Relaxed point defects in TlIn3P4 (I-42m)

Each is one defect in a periodic cell, named by the atoms that it adds and removes. Nearby atoms may have rearranged, and its site needn't be the most stable one. Unless it was free, the lattice is the bulk crystal's, which may come from another functional.

One In vacancy (In23P32Tl8, net moment 0.4 μB), relaxed in r2SCAN+rVV10:
63
Lattice="-11.8328 0 0 0 -11.8328 0 17.7492 17.7492 11.8334" pbc="T T T"
In -2.856 -8.958 0.028
Tl -11.729 -6.039 0.028
In -8.89 -9.25 0.225
Tl 0.376 0.227 0.274
P -7.401 -1.524 1.418
P -1.426 -1.447 1.439
P -7.457 -7.505 1.48
P -4.367 -4.454 1.483
P 1.507 -4.409 1.48
P -4.423 1.492 1.474
P -1.381 -7.549 1.713
In 2.918 0.238 2.542
In 2.889 -6 2.897
In -5.906 -2.975 2.92
In 0.004 -2.915 2.927
In -2.891 0.034 2.883
In -2.923 -5.92 3.012
In -5.896 2.967 2.959
P -0.028 2.959 2.952
P 1.527 -1.299 4.206
P 4.418 1.434 4.309
P -1.357 1.688 4.286
P 1.215 4.327 4.286
P 4.416 -4.507 4.356
P -1.43 -4.418 4.418
P -4.424 -1.427 4.365
P -4.461 4.463 4.435
Tl 2.952 -2.88 5.791
In 0.061 0.061 5.788
Tl 2.911 2.906 5.828
Tl 8.863 -2.944 5.915
In 5.892 -0.009 5.85
In -0.031 5.91 5.91
In 5.889 5.923 5.907
Tl 8.867 2.963 5.95
P 1.51 7.373 7.342
P 10.439 10.41 7.336
P 1.476 1.422 7.406
P 7.382 1.377 7.411
P 4.436 4.407 7.357
P 10.398 4.44 7.429
P 7.376 7.357 7.401
P 4.483 10.354 7.384
In 11.878 8.871 8.835
In 5.919 2.916 8.867
In 11.853 2.917 8.87
In 3.024 5.923 8.859
In 8.866 5.869 8.875
In 5.913 8.841 8.89
In 8.888 11.716 8.907
In 2.987 11.794 8.873
P 7.389 4.402 10.323
P 13.41 4.365 10.285
P 10.361 7.386 10.288
P 10.351 13.267 10.313
P 4.525 7.336 10.392
P 7.509 10.118 10.44
P 13.407 10.274 10.366
P 4.47 13.239 10.369
Tl 11.886 5.861 11.751
Tl 11.843 11.77 11.832
In 8.883 14.765 11.753
In 14.868 14.777 11.829
